Relaxed structures from a DFT study of interstitial H at the coherent twin boundary on (111) in SiC (F-43m)

They can include metastable forms and reference structures, such as a clean host or a free molecule. Learned potentials proposed many of the starting structures, and made any amorphous part.

A guest at one site (C168HSi168, charge +1), relaxed in r2SCAN:
337
Lattice="9.2414 -5.3355 0 0 10.671 0 0 0 35.2273" pbc="T T T"
H 0.822 0.474 1.255
C 4.622 -2.668 1.878
C 7.696 -2.662 1.883
C 0.051 0.03 1.92
C 3.077 -0.005 1.884
C 6.162 0.005 1.877
C 1.533 2.667 1.884
C 4.619 2.667 1.878
C 7.71 2.675 1.869
C 0 5.337 1.878
C 3.085 5.334 1.877
C 6.171 5.341 1.869
C 1.543 7.996 1.883
Si 6.158 -3.552 2.515
Si 4.63 -0.89 2.514
Si 7.699 -0.877 2.515
Si 3.083 1.781 2.52
Si 6.16 1.781 2.511
Si 4.622 4.444 2.511
Si 7.679 4.434 2.496
Si 1.544 4.455 2.514
Si 0.002 7.11 2.515
Si 3.09 7.107 2.515
Si 9.224 -3.482 2.575
Si 1.596 9.73 2.575
C 6.165 -3.554 4.396
C 1.554 -0.893 4.425
C 4.627 -0.886 4.397
C 7.706 -0.884 4.398
C 0.004 1.792 4.425
C 3.085 1.782 4.398
C 6.168 1.784 4.392
C 4.628 4.45 4.392
C 1.546 4.451 4.397
C 7.723 4.459 4.372
C 0.004 7.117 4.396
C 3.087 7.116 4.398
Si 7.702 -4.438 5.036
Si 3.099 -1.782 5.046
Si 6.167 -1.775 5.033
Si 1.551 0.896 5.043
Si 4.628 0.893 5.031
Si 7.705 0.894 5.032
Si 0.005 3.575 5.046
Si 3.087 3.562 5.031
Si 6.169 3.562 5.022
Si 1.546 6.229 5.033
Si 4.626 6.227 5.032
Si 0.007 8.89 5.036
C 7.706 -4.444 6.912
C 3.089 -1.777 6.919
C 6.166 -1.776 6.912
C 1.546 0.893 6.916
C 4.627 0.893 6.91
C 7.706 0.893 6.911
C 0.006 3.564 6.919
C 3.086 3.561 6.91
C 6.171 3.563 6.902
C 1.545 6.229 6.912
C 4.626 6.227 6.911
C 0.003 8.896 6.912
Si 4.628 2.672 7.546
Si 4.628 -2.666 7.554
Si 7.706 -2.664 7.552
Si 0.005 0.003 7.552
Si 3.088 0.004 7.553
Si 6.166 0.003 7.551
Si 1.547 2.673 7.553
Si 7.706 2.671 7.55
Si 0.005 5.342 7.554
Si 3.085 5.339 7.551
Si 6.165 5.339 7.55
Si 1.546 8.006 7.552
C 4.626 -2.666 9.438
C 7.705 -2.665 9.437
C 0.004 0.003 9.437
C 3.085 0.003 9.437
C 6.165 0.002 9.436
C 1.545 2.671 9.437
C 4.626 2.671 9.433
C 7.704 2.671 9.436
C 0.004 5.34 9.438
C 3.084 5.339 9.436
C 6.165 5.338 9.436
C 1.544 8.007 9.437
Si 7.705 -4.444 10.068
Si 3.085 -1.776 10.068
Si 6.165 -1.776 10.069
Si 1.544 0.892 10.068
Si 4.625 0.893 10.067
Si 7.704 0.892 10.069
Si 0.004 3.56 10.068
Si 3.085 3.56 10.067
Si 6.165 3.56 10.068
Si 1.544 6.228 10.069
Si 4.624 6.227 10.069
Si 0.003 8.895 10.068
C 7.703 -4.444 11.949
C 3.083 -1.776 11.949
C 6.164 -1.776 11.949
C 1.542 0.891 11.949
C 4.623 0.892 11.948
C 7.703 0.892 11.949
C 0.002 3.559 11.949
C 3.083 3.559 11.948
C 6.163 3.559 11.949
C 1.543 6.227 11.949
C 4.623 6.227 11.949
C 0.002 8.895 11.949
Si 6.163 -3.555 12.581
Si 1.542 -0.887 12.58
Si 4.623 -0.887 12.58
Si 7.703 -0.887 12.581
Si 0.002 1.78 12.58
Si 3.083 1.781 12.58
Si 6.163 1.781 12.581
Si 1.543 4.448 12.58
Si 4.623 4.448 12.581
Si 7.703 4.448 12.58
Si 0.002 7.116 12.581
Si 3.083 7.116 12.581
C 6.162 -3.556 14.463
C 1.541 -0.888 14.463
C 4.621 -0.888 14.463
C 7.702 -0.888 14.463
C 0.001 1.78 14.463
C 3.081 1.78 14.463
C 6.162 1.78 14.463
C 1.541 4.448 14.463
C 4.622 4.448 14.463
C 7.702 4.448 14.463
C 0.001 7.115 14.463
C 3.081 7.115 14.463
Si 4.621 -2.666 15.093
Si 7.702 -2.666 15.093
Si 0 0.001 15.093
Si 3.081 0.001 15.093
Si 6.161 0.001 15.093
Si 1.541 2.669 15.093
Si 4.621 2.669 15.093
Si 7.702 2.669 15.093
Si 0.001 5.337 15.093
Si 3.081 5.337 15.093
Si 6.161 5.337 15.093
Si 1.541 8.005 15.093
C 4.62 -2.667 16.978
C 7.7 -2.667 16.978
C -0.001 0.001 16.978
C 3.08 0.001 16.977
C 6.16 0.001 16.978
C 1.539 2.668 16.977
C 4.62 2.668 16.978
C 7.7 2.668 16.978
C -0.001 5.336 16.978
C 3.08 5.336 16.978
C 6.16 5.336 16.978
C 1.539 8.004 16.978
Si 7.7 -4.446 17.605
Si 3.079 -1.778 17.605
Si 6.16 -1.778 17.605
Si 9.24 -1.778 17.605
Si 1.539 0.89 17.605
Si 4.62 0.89 17.605
Si 7.7 0.89 17.605
Si 3.079 3.558 17.605
Si 6.16 3.558 17.605
Si 9.24 3.558 17.605
Si 1.539 6.225 17.605
Si 4.62 6.225 17.605
C 6.159 -1.779 19.492
C 9.239 -1.779 19.492
C 1.538 0.889 19.492
C 4.618 0.889 19.492
C 7.699 0.889 19.492
C 3.078 3.557 19.492
C 6.159 3.557 19.492
C 9.239 3.557 19.492
C 1.538 6.225 19.492
C 4.618 6.225 19.492
C 7.699 6.225 19.492
C 3.078 8.892 19.492
Si 9.239 -3.557 20.118
Si 4.618 -0.889 20.118
Si 7.699 -0.889 20.118
Si 3.078 1.778 20.118
Si 6.158 1.778 20.118
Si 9.239 1.778 20.118
Si 1.538 4.446 20.118
Si 4.618 4.446 20.118
Si 7.699 4.446 20.118
Si 3.078 7.114 20.118
Si 6.158 7.114 20.118
Si 1.538 9.782 20.118
C 9.238 -3.558 22.006
C 4.617 -0.89 22.006
C 7.698 -0.89 22.006
C 3.077 1.778 22.006
C 6.157 1.778 22.006
C 9.238 1.778 22.006
C 1.537 4.445 22.006
C 4.617 4.445 22.006
C 7.698 4.445 22.006
C 3.077 7.113 22.006
C 6.157 7.113 22.006
C 1.537 9.781 22.006
Si 7.697 -2.669 22.63
Si 3.077 -0.001 22.63
Si 6.157 -0.001 22.63
Si 9.238 -0.001 22.63
Si 1.536 2.667 22.63
Si 4.617 2.667 22.63
Si 7.697 2.667 22.63
Si 3.077 5.335 22.63
Si 6.157 5.335 22.63
Si 9.238 5.335 22.63
Si 1.536 8.002 22.63
Si 4.617 8.002 22.63
C 7.696 -2.669 24.52
C 3.076 -0.002 24.52
C 6.156 -0.002 24.52
C 9.236 -0.002 24.52
C 1.535 2.666 24.52
C 4.616 2.666 24.52
C 7.696 2.666 24.52
C 3.075 5.334 24.52
C 6.156 5.334 24.52
C 9.236 5.334 24.52
C 1.535 8.002 24.52
C 4.616 8.002 24.52
Si 6.156 -1.78 25.147
Si 9.236 -1.78 25.146
Si 1.535 0.888 25.147
Si 4.616 0.887 25.147
Si 7.696 0.887 25.147
Si 3.075 3.555 25.147
Si 6.156 3.555 25.147
Si 9.236 3.555 25.147
Si 1.535 6.223 25.147
Si 4.615 6.223 25.147
Si 7.696 6.223 25.147
Si 3.075 8.891 25.146
C 6.154 -1.781 27.044
C 9.235 -1.781 27.043
C 1.534 0.887 27.044
C 4.615 0.887 27.044
C 7.695 0.886 27.044
C 3.074 3.555 27.044
C 6.155 3.554 27.044
C 9.235 3.554 27.043
C 1.534 6.222 27.044
C 4.614 6.222 27.044
C 7.695 6.222 27.043
C 3.074 8.89 27.043
Si 7.694 -2.67 27.661
Si 3.074 -0.003 27.662
Si 6.154 -0.003 27.663
Si 9.235 -0.003 27.662
Si 1.534 2.665 27.662
Si 4.614 2.665 27.663
Si 7.694 2.665 27.662
Si 3.074 5.333 27.663
Si 6.154 5.333 27.662
Si 9.235 5.333 27.661
Si 1.534 8 27.661
Si 4.614 8.001 27.662
C 7.693 -2.671 29.555
C 3.074 -0.003 29.556
C 6.153 -0.004 29.556
C 9.234 -0.005 29.555
C 1.533 2.665 29.556
C 4.614 2.664 29.556
C 7.693 2.663 29.555
C 3.073 5.332 29.556
C 6.152 5.332 29.555
C 9.234 5.332 29.555
C 1.533 7.999 29.555
C 4.612 8.001 29.555
Si 9.234 -3.559 30.172
Si 4.614 -0.893 30.177
Si 7.693 -0.893 30.176
Si 3.074 1.775 30.175
Si 6.153 1.774 30.177
Si 9.234 1.772 30.172
Si 1.533 4.443 30.177
Si 4.612 4.443 30.177
Si 7.692 4.442 30.171
Si 3.072 7.11 30.176
Si 6.151 7.112 30.172
Si 1.534 9.778 30.172
C 9.232 -3.56 32.069
C 4.612 -0.893 32.073
C 7.692 -0.894 32.071
C 3.074 1.775 32.072
C 6.152 1.774 32.072
C 9.233 1.768 32.068
C 1.532 4.442 32.073
C 4.611 4.442 32.072
C 7.692 4.441 32.068
C 3.071 7.11 32.071
C 6.147 7.113 32.068
C 1.532 9.776 32.069
Si 6.153 -1.781 32.694
Si 9.233 -1.78 32.692
Si 1.535 0.887 32.676
Si 4.613 0.884 32.694
Si 7.691 0.883 32.692
Si 9.233 3.542 32.668
Si 3.071 3.554 32.695
Si 6.149 3.551 32.691
Si 1.533 6.22 32.694
Si 4.609 6.22 32.692
Si 7.684 6.226 32.668
Si 3.074 8.886 32.692
C 6.155 -1.784 34.59
C 9.232 -1.78 34.588
C 1.521 0.878 34.584
C 4.609 0.884 34.59
C 7.692 0.882 34.587
C 9.229 3.531 34.576
C 3.07 3.55 34.59
C 6.15 3.551 34.586
C 1.532 6.223 34.59
C 4.609 6.221 34.587
C 7.672 6.228 34.575
C 3.074 8.886 34.588
Si 9.184 5.303 35.049
Si 7.696 -2.66 35.218
Si 3.081 -0.015 35.213
Si 6.153 -0.005 35.216
Si 9.234 0 35.217
Si 1.527 2.676 35.213
Si 4.61 2.662 35.216
Si 7.682 2.653 35.208
Si 3.072 5.332 35.216
Si 6.138 5.327 35.208
Si 1.544 7.996 35.218
Si 4.617 7.998 35.217

A guest at one site (C168HSi168, charge +1), relaxed in r2SCAN:
337
Lattice="9.2414 -5.3355 0 0 10.671 0 0 0 35.2273" pbc="T T T"
C 7.69 -2.671 1.875
C 3.068 -0.025 1.864
C 6.155 -0.006 1.876
C 9.235 -0.005 1.878
C 1.511 2.671 1.864
C 4.601 2.657 1.873
C 7.689 2.663 1.878
C 3.071 5.335 1.876
C 6.15 5.329 1.878
C 9.23 5.33 1.874
C 1.53 7.997 1.875
C 4.612 8.002 1.878
Si 3.023 1.746 2.338
Si 9.218 -3.565 2.496
Si 4.624 -0.897 2.506
Si 7.697 -0.895 2.505
Si 6.161 1.764 2.501
Si 9.233 1.774 2.504
Si 7.69 4.441 2.504
Si 1.535 4.454 2.506
Si 4.607 4.455 2.501
Si 3.073 7.114 2.505
Si 6.152 7.111 2.504
Si 1.521 9.767 2.496
H 3.904 2.253 3.772
C 6.165 -3.558 4.393
C 1.549 -0.882 4.385
C 4.623 -0.896 4.398
C 7.702 -0.889 4.394
C 0.01 1.784 4.385
C 3.131 1.809 4.435
C 6.157 1.774 4.4
C 4.614 4.446 4.4
C 7.699 4.446 4.393
C 1.534 4.453 4.398
C 0.001 7.119 4.393
C 3.08 7.116 4.394
Si 6.17 -1.785 5.03
Si 9.238 -1.773 5.031
Si 1.518 0.877 5.011
Si 7.71 0.889 5.03
Si 6.164 3.559 5.035
Si 9.239 3.56 5.026
Si 1.538 6.237 5.03
Si 4.624 6.233 5.029
Si 7.702 6.223 5.026
Si 3.082 8.888 5.031
Si 4.676 0.838 5.09
Si 3.063 3.632 5.09
C 7.708 -4.443 6.907
C 3.084 -1.776 6.911
C 6.167 -1.776 6.912
C 1.562 0.903 6.887
C 4.633 0.886 6.939
C 7.707 0.892 6.912
C 0.004 3.56 6.911
C 3.083 3.571 6.939
C 6.165 3.56 6.913
C 1.544 6.23 6.912
C 4.626 6.229 6.912
C 0.006 8.898 6.907
Si 0.007 0.005 7.541
Si 4.627 -2.664 7.552
Si 7.706 -2.666 7.551
Si 3.087 -0.003 7.556
Si 6.178 -0.004 7.566
Si 1.54 2.676 7.556
Si 4.631 2.675 7.562
Si 7.708 2.672 7.551
Si 0.006 5.34 7.552
Si 6.167 5.34 7.551
Si 3.085 5.354 7.566
Si 1.544 8.007 7.551
C 4.625 -2.664 9.438
C 7.706 -2.665 9.436
C 0.009 0.006 9.428
C 3.083 0.003 9.438
C 6.169 0.002 9.445
C 1.544 2.67 9.437
C 4.626 2.671 9.442
C 7.707 2.672 9.436
C 0.005 5.338 9.438
C 3.085 5.342 9.445
C 6.166 5.339 9.436
C 1.545 8.007 9.436
Si 7.707 -4.443 10.067
Si 3.084 -1.776 10.071
Si 6.166 -1.777 10.073
Si 1.545 0.893 10.072
Si 4.626 0.892 10.073
Si 7.708 0.893 10.073
Si 0.003 3.56 10.071
Si 3.084 3.561 10.073
Si 6.167 3.561 10.072
Si 1.543 6.23 10.073
Si 4.627 6.23 10.073
Si 0.006 8.897 10.067
C 7.706 -4.444 11.948
C 3.084 -1.776 11.95
C 1.544 0.892 11.95
C 0.004 3.56 11.95
C 0.004 8.897 11.948
C 6.165 -1.777 11.952
C 4.624 0.891 11.951
C 7.705 0.893 11.951
C 3.083 3.56 11.951
C 6.165 3.56 11.95
C 1.543 6.228 11.952
C 4.625 6.228 11.951
Si 6.165 -3.555 12.584
Si 1.544 -0.887 12.583
Si 4.624 -0.887 12.584
Si 7.705 -0.886 12.584
Si 0.003 1.781 12.583
Si 3.084 1.781 12.584
Si 6.164 1.781 12.584
Si 1.543 4.449 12.584
Si 4.624 4.449 12.584
Si 7.705 4.449 12.583
Si 0.003 7.118 12.584
Si 3.084 7.117 12.584
C 6.164 -3.555 14.465
C 1.542 -0.887 14.464
C 4.623 -0.887 14.465
C 7.704 -0.887 14.465
C 0.002 1.781 14.464
C 3.083 1.78 14.465
C 6.163 1.781 14.465
C 1.542 4.448 14.465
C 4.623 4.448 14.465
C 7.704 4.448 14.464
C 0.002 7.117 14.465
C 3.083 7.116 14.465
Si 4.623 -2.666 15.096
Si 7.703 -2.666 15.096
Si 0.002 0.002 15.096
Si 3.082 0.002 15.096
Si 6.163 0.002 15.096
Si 1.542 2.67 15.096
Si 4.623 2.67 15.096
Si 7.703 2.67 15.096
Si 0.002 5.338 15.096
Si 3.082 5.337 15.096
Si 6.163 5.337 15.096
Si 1.542 8.005 15.096
C 4.622 -2.667 16.979
C 7.702 -2.666 16.979
C 0.001 0.001 16.979
C 3.081 0.001 16.979
C 6.162 0.001 16.979
C 1.541 2.669 16.979
C 4.621 2.669 16.979
C 7.702 2.669 16.979
C 0.001 5.337 16.979
C 3.081 5.337 16.979
C 6.162 5.337 16.979
C 1.541 8.005 16.979
Si 7.702 -4.445 17.608
Si 3.081 -1.777 17.608
Si 6.162 -1.777 17.608
Si 1.541 0.89 17.608
Si 4.621 0.89 17.608
Si 7.702 0.89 17.608
Si 0.001 3.558 17.608
Si 3.081 3.558 17.608
Si 6.161 3.558 17.608
Si 1.541 6.226 17.608
Si 4.621 6.226 17.608
Si 0.001 8.894 17.608
C 7.7 -4.446 19.493
C 3.08 -1.778 19.493
C 6.16 -1.778 19.493
C 1.54 0.89 19.493
C 4.62 0.89 19.493
C 7.7 0.89 19.493
C -0.001 3.558 19.493
C 3.08 3.558 19.493
C 6.16 3.558 19.493
C 1.54 6.225 19.493
C 4.62 6.225 19.493
C -0.001 8.893 19.493
Si 6.16 -3.557 20.121
Si 9.24 -3.557 20.121
Si 1.539 -0.889 20.121
Si 4.62 -0.889 20.121
Si 7.7 -0.889 20.121
Si 3.079 1.779 20.121
Si 6.16 1.779 20.121
Si 9.24 1.779 20.121
Si 1.539 4.447 20.121
Si 4.62 4.447 20.121
Si 7.7 4.447 20.121
Si 3.08 7.114 20.121
C 9.239 -3.557 22.007
C 4.619 -0.889 22.007
C 7.699 -0.889 22.007
C 3.078 1.778 22.007
C 6.159 1.778 22.007
C 9.239 1.778 22.007
C 1.538 4.446 22.007
C 4.619 4.446 22.007
C 7.699 4.446 22.007
C 3.078 7.114 22.007
C 6.159 7.114 22.007
C 1.538 9.782 22.007
Si 7.699 -2.668 22.633
Si 3.078 0 22.633
Si 6.158 0 22.633
Si 9.239 0 22.633
Si 1.538 2.667 22.633
Si 4.618 2.667 22.633
Si 7.699 2.667 22.633
Si 3.078 5.335 22.633
Si 6.159 5.335 22.633
Si 9.239 5.335 22.633
Si 1.538 8.003 22.633
Si 4.618 8.003 22.633
C 7.698 -2.669 24.52
C 3.077 -0.001 24.52
C 6.157 -0.001 24.52
C 9.238 -0.001 24.52
C 1.537 2.667 24.52
C 4.617 2.667 24.52
C 7.698 2.667 24.52
C 3.077 5.335 24.52
C 6.157 5.335 24.52
C 9.238 5.335 24.52
C 1.537 8.002 24.52
C 4.617 8.002 24.52
Si 6.157 -1.78 25.149
Si 9.237 -1.78 25.149
Si 1.536 0.888 25.149
Si 4.617 0.888 25.149
Si 7.697 0.888 25.149
Si 3.077 3.556 25.149
Si 6.157 3.556 25.149
Si 9.238 3.556 25.149
Si 1.536 6.224 25.149
Si 4.617 6.224 25.149
Si 7.697 6.224 25.149
Si 3.077 8.891 25.149
C 6.156 -1.78 27.044
C 9.236 -1.78 27.044
C 1.535 0.888 27.044
C 4.615 0.888 27.044
C 7.696 0.888 27.044
C 3.075 3.555 27.044
C 6.156 3.555 27.045
C 9.236 3.555 27.044
C 1.535 6.223 27.044
C 4.616 6.223 27.044
C 7.696 6.223 27.044
C 3.075 8.891 27.044
Si 7.696 -2.669 27.665
Si 3.075 -0.002 27.665
Si 6.155 -0.002 27.665
Si 9.236 -0.002 27.665
Si 1.535 2.666 27.665
Si 4.615 2.666 27.665
Si 7.696 2.666 27.665
Si 3.075 5.334 27.665
Si 6.156 5.334 27.665
Si 9.236 5.334 27.665
Si 1.535 8.001 27.665
Si 4.615 8.001 27.665
C 7.694 -2.67 29.556
C 3.074 -0.003 29.556
C 6.154 -0.002 29.556
C 9.235 -0.002 29.556
C 1.533 2.665 29.556
C 4.614 2.665 29.556
C 7.695 2.665 29.557
C 3.074 5.333 29.556
C 6.155 5.333 29.557
C 9.235 5.333 29.556
C 1.534 8 29.556
C 4.614 8.001 29.556
Si 9.234 -3.56 30.177
Si 4.614 -0.892 30.177
Si 7.694 -0.891 30.177
Si 3.074 1.776 30.176
Si 6.155 1.776 30.177
Si 9.235 1.776 30.178
Si 1.533 4.444 30.177
Si 4.614 4.444 30.177
Si 7.694 4.444 30.178
Si 3.074 7.111 30.177
Si 6.154 7.111 30.178
Si 1.533 9.779 30.177
C 9.233 -3.56 32.071
C 4.613 -0.893 32.071
C 7.692 -0.892 32.071
C 3.073 1.775 32.071
C 6.154 1.776 32.072
C 9.234 1.775 32.072
C 1.532 4.443 32.071
C 4.613 4.443 32.072
C 7.694 4.443 32.072
C 3.073 7.109 32.071
C 6.153 7.111 32.072
C 1.532 9.778 32.071
Si 6.153 -1.782 32.692
Si 9.231 -1.781 32.688
Si 1.531 0.885 32.686
Si 4.614 0.885 32.687
Si 7.694 0.886 32.693
Si 3.072 3.555 32.687
Si 6.154 3.554 32.69
Si 9.233 3.553 32.692
Si 1.532 6.221 32.692
Si 4.613 6.222 32.693
Si 7.692 6.221 32.692
Si 3.073 8.887 32.688
C 6.151 -1.782 34.587
C 9.227 -1.78 34.583
C 1.53 0.885 34.584
C 4.613 0.884 34.585
C 7.693 0.885 34.589
C 3.071 3.554 34.585
C 6.154 3.554 34.588
C 9.232 3.552 34.588
C 1.531 6.22 34.587
C 4.612 6.221 34.589
C 7.691 6.221 34.588
C 3.071 8.883 34.583
Si 7.689 -2.672 35.208
Si 3.071 -0.014 35.184
Si 6.155 -0.006 35.208
Si 9.233 -0.002 35.21
Si 1.522 2.669 35.184
Si 4.615 2.666 35.191
Si 7.693 2.663 35.21
Si 3.071 5.335 35.207
Si 6.151 5.333 35.21
Si 9.229 5.33 35.207
Si 1.53 7.997 35.208
Si 4.613 7.999 35.21
